Relaxed crystal structures

Ta3NbC (C2/m), relaxed in r2SCAN:
{"group": "C2/m", "cell": {"a": 19.505, "b": 3.198, "c": 5.125, "beta": 102.42}, "sites": [["Ta", "4i", 0.0573, 0, 0.2917], ["Ta", "4i", 0.1836, 0, 0.8615], ["Ta", "4i", 0.3162, 0, 0.638], ["Nb", "4i", 0.4415, 0, 0.2079], ["C", "4i", 0.25, 0, 0.25]]}

Ta3NbC3P2 (P2/m), relaxed in r2SCAN:
{"group": "P2/m", "cell": {"a": 5.586, "b": 3.225, "c": 13.074, "beta": 98.19}, "sites": [["C", "1a", 0, 0, 0], ["C", "1e", 0.5, 0.5, 0], ["Ta", "2m", 0.7016, 0, 0.1024], ["Ta", "2n", 0.2009, 0.5, 0.104], ["C", "2m", 0.4001, 0, 0.1946], ["C", "2n", 0.8963, 0.5, 0.1938], ["Nb", "2m", 0.0972, 0, 0.2928], ["Ta", "2n", 0.5979, 0.5, 0.2921], ["P", "2m", 0.4725, 0, 0.4179], ["P", "2n", 0.9729, 0.5, 0.4182]]}

Ta2NbC2S (P63/mmc), relaxed in r2SCAN:
{"group": "P6_3/mmc", "cell": {"a": 3.179, "c": 17.298}, "sites": [["Nb", "2a", 0, 0, 0], ["S", "2b", 0, 0, 0.25], ["Ta", "4f", "1/3", "2/3", 0.145], ["C", "4f", "1/3", "2/3", 0.576]]}

Ta2NbC2P (P63/mmc), relaxed in r2SCAN:
{"group": "P6_3/mmc", "cell": {"a": 3.214, "c": 16.941}, "sites": [["Nb", "2a", 0, 0, 0], ["P", "2b", 0, 0, 0.25], ["Ta", "4f", "1/3", "2/3", 0.1477], ["C", "4f", "1/3", "2/3", 0.5765]]}

Ta2NbC2Sb (P63/mmc), relaxed in r2SCAN:
{"group": "P6_3/mmc", "cell": {"a": 3.243, "c": 18.591}, "sites": [["Nb", "2a", 0, 0, 0], ["Sb", "2d", "1/3", "2/3", 0.75], ["Ta", "4f", "1/3", "2/3", 0.1315], ["C", "4f", "1/3", "2/3", 0.571]]}

Ta2NbSnC2 (P63/mmc), relaxed in r2SCAN:
{"group": "P6_3/mmc", "cell": {"a": 3.18, "c": 19.357}, "sites": [["Nb", "2a", 0, 0, 0], ["Sn", "2b", 0, 0, 0.25], ["Ta", "4f", "1/3", "2/3", 0.1281], ["C", "4f", "1/3", "2/3", 0.5687]]}

Ta3NbGeC3S (C2/m), relaxed in r2SCAN:
{"group": "C2/m", "cell": {"a": 28.066, "b": 3.171, "c": 5.502, "beta": 99.35}, "sites": [["C", "2a", 0, 0, 0], ["C", "2d", 0, 0.5, 0.5], ["Ta", "4i", 0.0472, 0, 0.7078], ["Ta", "4i", 0.5479, 0, 0.2093], ["C", "4i", 0.0936, 0, 0.414], ["C", "4i", 0.5916, 0, 0.9085], ["Nb", "4i", 0.1385, 0, 0.1114], ["Ta", "4i", 0.6361, 0, 0.6174], ["Ge", "4i", 0.2142, 0, 0.49], ["S", "4i", 0.6982, 0, 0.987]]}

Ta5Nb2Ge4C4 (P2/m), relaxed in r2SCAN:
{"group": "P2/m", "cell": {"a": 5.557, "b": 3.203, "c": 24.004, "beta": 94.45}, "sites": [["Ta", "1a", 0, 0, 0], ["Ta", "1e", 0.5, 0.5, 0], ["C", "2m", 0.6864, 0, 0.0538], ["C", "2n", 0.1829, 0.5, 0.0534], ["Nb", "2m", 0.367, 0, 0.1039], ["Ta", "2n", 0.8685, 0.5, 0.1024], ["Ge", "2m", 0.0593, 0, 0.1859], ["Ge", "2n", 0.5664, 0.5, 0.186], ["Ta", "2m", 0.422, 0, 0.2678], ["Ta", "2n", 0.9239, 0.5, 0.2694], ["C", "2m", 0.7696, 0, 0.3179], ["C", "2n", 0.276, 0.5, 0.3174], ["Nb", "2m", 0.1237, 0, 0.3673], ["Ta", "2n", 0.622, 0.5, 0.3667], ["Ge", "2m", 0.4831, 0, 0.4496], ["Ge", "2n", 0.9818, 0.5, 0.4498]]}

Ta6Nb2C5As4 (P2/m), relaxed in r2SCAN:
{"group": "P2/m", "cell": {"a": 5.684, "b": 3.28, "c": 25.368, "beta": 94.4}, "sites": [["C", "1a", 0, 0, 0], ["C", "1e", 0.5, 0.5, 0], ["Ta", "2m", 0.6863, 0, 0.0507], ["Ta", "2n", 0.1827, 0.5, 0.0531], ["C", "2m", 0.3715, 0, 0.0995], ["C", "2n", 0.8628, 0.5, 0.0989], ["Nb", "2m", 0.0487, 0, 0.1449], ["Ta", "2n", 0.5506, 0.5, 0.1444], ["As", "2m", 0.7411, 0, 0.2191], ["As", "2n", 0.243, 0.5, 0.2193], ["Ta", "2m", 0.0999, 0, 0.2913], ["Ta", "2n", 0.6008, 0.5, 0.292], ["C", "2m", 0.4473, 0, 0.3362], ["C", "2n", 0.9505, 0.5, 0.3356], ["Nb", "2m", 0.7994, 0, 0.3848], ["Ta", "2n", 0.2979, 0.5, 0.384], ["As", "2m", 0.4884, 0, 0.4529], ["As", "2n", 0.9888, 0.5, 0.4532]]}

Ta6Nb2C5As4 (P2/m), no spin, relaxed in r2SCAN:
{"group": "P2/m", "cell": {"a": 5.603, "b": 3.231, "c": 27.17, "beta": 93.94}, "sites": [["Ta", "2m", 0.0467, 0, 0.1365], ["Ta", "2m", 0.0923, 0, 0.2755], ["Ta", "2m", 0.2131, 0, 0.6385], ["Ta", "2m", 0.3181, 0, 0.9504], ["Ta", "2n", 0.1844, 0.5, 0.0482], ["Ta", "2n", 0.4087, 0.5, 0.7252], ["Nb", "2n", 0.2879, 0.5, 0.362], ["Nb", "2n", 0.4552, 0.5, 0.8631], ["C", "1a", 0, 0, 0], ["C", "1e", 0.5, 0.5, 0], ["C", "2m", 0.3613, 0, 0.0931], ["C", "2m", 0.4415, 0, 0.319], ["C", "2n", 0.0618, 0.5, 0.6808], ["C", "2n", 0.1322, 0.5, 0.9064], ["As", "2m", 0.1394, 0, 0.436], ["As", "2m", 0.2629, 0, 0.7933], ["As", "2n", 0.2347, 0.5, 0.2065], ["As", "2n", 0.3501, 0.5, 0.5646]]}

Ta7Nb3C5P6 (P2/m), relaxed in r2SCAN:
{"group": "P2/m", "cell": {"a": 5.722, "b": 3.303, "c": 30.727, "beta": 93.56}, "sites": [["C", "1a", 0, 0, 0], ["C", "1e", 0.5, 0.5, 0], ["Nb", "2m", 0.6779, 0, 0.0375], ["Ta", "2n", 0.1802, 0.5, 0.037], ["P", "2m", 0.3637, 0, 0.0937], ["P", "2n", 0.8657, 0.5, 0.0939], ["Ta", "2m", 0.7173, 0, 0.1498], ["Ta", "2n", 0.2159, 0.5, 0.1498], ["C", "2m", 0.0624, 0, 0.1871], ["C", "2n", 0.5624, 0.5, 0.187], ["Ta", "2m", 0.408, 0, 0.2244], ["Ta", "2n", 0.9085, 0.5, 0.2245], ["P", "2m", 0.7599, 0, 0.28], ["P", "2n", 0.2601, 0.5, 0.28], ["Nb", "2m", 0.4457, 0, 0.337], ["Nb", "2n", 0.9456, 0.5, 0.337], ["C", "2m", 0.1252, 0, 0.3753], ["C", "2n", 0.6252, 0.5, 0.3753], ["Ta", "2m", 0.8043, 0, 0.4126], ["Ta", "2n", 0.3042, 0.5, 0.4126], ["P", "2m", 0.4884, 0, 0.4653], ["P", "2n", 0.9884, 0.5, 0.4653]]}

Ta8Nb3Ge3C6As3 (C2/m), relaxed in r2SCAN:
{"group": "C2/m", "cell": {"a": 70.143, "b": 3.289, "c": 5.7, "beta": 94.72}, "sites": [["Ta", "2a", 0, 0, 0], ["Ta", "2d", 0, 0.5, 0.5], ["C", "4i", 0.0181, 0, 0.3478], ["C", "4i", 0.5182, 0, 0.8555], ["Nb", "4i", 0.0342, 0, 0.6974], ["Ta", "4i", 0.5339, 0, 0.1997], ["Ge", "4i", 0.0609, 0, 0.0606], ["As", "4i", 0.561, 0, 0.5592], ["Ta", "4i", 0.0876, 0, 0.7542], ["Ta", "4i", 0.5879, 0, 0.2534], ["C", "4i", 0.104, 0, 0.4398], ["C", "4i", 0.6038, 0, 0.9339], ["Nb", "4i", 0.1205, 0, 0.12], ["Ta", "4i", 0.6204, 0, 0.6198], ["Ge", "4i", 0.1471, 0, 0.8134], ["As", "4i", 0.6471, 0, 0.3157], ["Ta", "4i", 0.1738, 0, 0.1749], ["Ta", "4i", 0.6739, 0, 0.6748], ["C", "4i", 0.1904, 0, 0.5214], ["C", "4i", 0.6901, 0, 0.0282], ["Nb", "4i", 0.2067, 0, 0.8713], ["Ta", "4i", 0.7067, 0, 0.3769], ["Ge", "4i", 0.2334, 0, 0.2354], ["As", "4i", 0.7327, 0, 0.7358]]}

Ta7Nb2Ga4C6 (P2/m), relaxed in PBEsol:
{"group": "P2/m", "cell": {"a": 5.342, "b": 3.084, "c": 30.769, "beta": 90}, "sites": [["Ta", "1a", 0, 0, 0], ["Ta", "1e", 0.5, 0.5, 0], ["C", "2m", 0.3322, 0, 0.0424], ["C", "2n", 0.8346, 0.5, 0.0422], ["Nb", "2m", 0.6668, 0, 0.0832], ["Ta", "2n", 0.1665, 0.5, 0.0827], ["Ga", "2m", 0.0017, 0, 0.1535], ["Ga", "2n", 0.4984, 0.5, 0.1535], ["Ta", "2m", 0.6665, 0, 0.2239], ["Ta", "2n", 0.1668, 0.5, 0.224], ["C", "2m", 0.3337, 0, 0.2644], ["C", "2n", 0.8327, 0.5, 0.2643], ["Ta", "2m", 0.0001, 0, 0.3066], ["Ta", "2n", 0.4996, 0.5, 0.3072], ["C", "2m", 0.6679, 0, 0.3494], ["C", "2n", 0.165, 0.5, 0.3492], ["Nb", "2m", 0.3325, 0, 0.3897], ["Ta", "2n", 0.8335, 0.5, 0.3893], ["Ga", "2m", -0.0022, 0, 0.4601], ["Ga", "2n", 0.5017, 0.5, 0.4601]]}

Ta9Nb3In5C8 (Pmm2), relaxed in PBEsol:
{"group": "Pmm2", "cell": {"a": 3.117, "b": 42.214, "c": 5.399}, "sites": [["In", "1a", 0, 0, 0], ["In", "1c", 0.5, 0, 0.5017], ["Nb", "2g", 0, 0.0569, 0.3334], ["Ta", "2h", 0.5, 0.0573, 0.8345], ["C", "2g", 0, 0.086, 0.6691], ["C", "2h", 0.5, 0.0862, 0.1656], ["Ta", "2g", 0, 0.1171, 0.001], ["Ta", "2h", 0.5, 0.1166, 0.5002], ["C", "2g", 0, 0.1477, 0.3345], ["C", "2h", 0.5, 0.1478, 0.8336], ["Ta", "2g", 0, 0.1766, 0.6672], ["Ta", "2h", 0.5, 0.1766, 0.1676], ["In", "2g", 0, 0.2337, 0.0011], ["In", "2h", 0.5, 0.2337, 0.5003], ["Nb", "2g", 0, 0.2904, 0.6679], ["Ta", "2h", 0.5, 0.2909, 0.1674], ["C", "2g", 0, 0.3195, 0.3329], ["C", "2h", 0.5, 0.3195, 0.8356], ["Ta", "2g", 0, 0.3505, 0.0008], ["Ta", "2h", 0.5, 0.3504, 0.5009], ["C", "2g", 0, 0.3813, 0.6687], ["C", "2h", 0.5, 0.3812, 0.1663], ["Nb", "2g", 0, 0.41, 0.3338], ["Ta", "2h", 0.5, 0.4096, 0.8345], ["In", "2g", 0, 0.4667, 0.0007], ["In", "2h", 0.5, 0.4667, 0.5011]]}

Ta7Nb2Au4C6 (P2/m), relaxed in PBEsol:
{"group": "P2/m", "cell": {"a": 5.489, "b": 3.169, "c": 29.883, "beta": 93.51}, "sites": [["Ta", "1a", 0, 0, 0], ["Ta", "1e", 0.5, 0.5, 0], ["C", "2m", 0.3462, 0, 0.0442], ["C", "2n", 0.8499, 0.5, 0.044], ["Nb", "2m", 0.6937, 0, 0.0805], ["Ta", "2n", 0.1935, 0.5, 0.081], ["Au", "2m", 0.053, 0, 0.1555], ["Au", "2n", 0.5514, 0.5, 0.1559], ["Ta", "2m", 0.7435, 0, 0.2294], ["Ta", "2n", 0.2438, 0.5, 0.2295], ["C", "2m", 0.4227, 0, 0.2663], ["C", "2n", 0.9225, 0.5, 0.2663], ["Ta", "2m", 0.1042, 0, 0.3104], ["Ta", "2n", 0.6038, 0.5, 0.3105], ["C", "2m", 0.7872, 0, 0.3545], ["C", "2n", 0.2836, 0.5, 0.3544], ["Nb", "2m", 0.4641, 0, 0.3911], ["Ta", "2n", 0.9646, 0.5, 0.3914], ["Au", "2m", 0.1528, 0, 0.4632], ["Au", "2n", 0.6568, 0.5, 0.4638]]}

Ta7Nb2Au4C6 (P2/m), relaxed in r2SCAN:
{"group": "P2/m", "cell": {"a": 5.539, "b": 3.197, "c": 29.916, "beta": 93.54}, "sites": [["Ta", "1a", 0, 0, 0], ["Ta", "1e", 0.5, 0.5, 0], ["C", "2m", 0.3458, 0, 0.0444], ["C", "2n", 0.8504, 0.5, 0.0442], ["Nb", "2m", 0.6935, 0, 0.0804], ["Ta", "2n", 0.1934, 0.5, 0.0809], ["Au", "2m", 0.0534, 0, 0.1555], ["Au", "2n", 0.5505, 0.5, 0.156], ["Ta", "2m", 0.7432, 0, 0.2294], ["Ta", "2n", 0.2434, 0.5, 0.2295], ["C", "2m", 0.4223, 0, 0.2658], ["C", "2n", 0.9219, 0.5, 0.2658], ["Ta", "2m", 0.1039, 0, 0.3102], ["Ta", "2n", 0.6033, 0.5, 0.3104], ["C", "2m", 0.7873, 0, 0.3546], ["C", "2n", 0.2827, 0.5, 0.3544], ["Nb", "2m", 0.4636, 0, 0.3908], ["Ta", "2n", 0.964, 0.5, 0.391], ["Au", "2m", 0.1516, 0, 0.4627], ["Au", "2n", 0.6573, 0.5, 0.4636]]}

Ta7Nb2Au4C6 (P2/m), relaxed in r2SCAN:
{"group": "P2/m", "cell": {"a": 5.443, "b": 3.141, "c": 30.901, "beta": 93.36}, "sites": [["Ta", "1a", 0, 0, 0], ["Ta", "1e", 0.5, 0.5, 0], ["C", "2m", 0.6825, 0, 0.0424], ["C", "2n", 0.1791, 0.5, 0.0423], ["Nb", "2m", 0.361, 0, 0.082], ["Ta", "2n", 0.8611, 0.5, 0.082], ["Ta", "2m", 0.0507, 0, 0.1602], ["Ta", "2n", 0.5518, 0.5, 0.1604], ["C", "2m", 0.7316, 0, 0.1994], ["C", "2n", 0.2313, 0.5, 0.1994], ["Ta", "2m", 0.4128, 0, 0.2424], ["Ta", "2n", 0.9124, 0.5, 0.2428], ["C", "2m", 0.0954, 0, 0.285], ["C", "2n", 0.5913, 0.5, 0.2847], ["Nb", "2m", 0.7717, 0, 0.3227], ["Ta", "2n", 0.2727, 0.5, 0.3226], ["Au", "2m", 0.4606, 0, 0.3936], ["Au", "2n", 0.9664, 0.5, 0.3942], ["Au", "2m", 0.1561, 0, 0.4653], ["Au", "2n", 0.6531, 0.5, 0.4644]]}

Ta7Nb2Au4C6 (P2/m), relaxed in r2SCAN:
{"group": "P2/m", "cell": {"a": 5.493, "b": 3.171, "c": 30.355, "beta": 93.45}, "sites": [["Ta", "1a", 0, 0, 0], ["Ta", "1e", 0.5, 0.5, 0], ["C", "2m", 0.6833, 0, 0.0438], ["C", "2n", 0.1791, 0.5, 0.0436], ["Nb", "2m", 0.36, 0, 0.0802], ["Ta", "2n", 0.8604, 0.5, 0.0804], ["Au", "2m", 0.0484, 0, 0.1517], ["Au", "2n", 0.5528, 0.5, 0.1521], ["Au", "2m", 0.7418, 0, 0.2254], ["Au", "2n", 0.2413, 0.5, 0.225], ["Ta", "2m", 0.4318, 0, 0.2966], ["Ta", "2n", 0.9326, 0.5, 0.2966], ["C", "2m", 0.1116, 0, 0.3343], ["C", "2n", 0.6114, 0.5, 0.3342], ["Ta", "2m", 0.7928, 0, 0.3772], ["Ta", "2n", 0.2921, 0.5, 0.3774], ["C", "2m", 0.4753, 0, 0.4209], ["C", "2n", 0.9721, 0.5, 0.4208], ["Nb", "2m", 0.1537, 0, 0.4602], ["Ta", "2n", 0.6538, 0.5, 0.46]]}
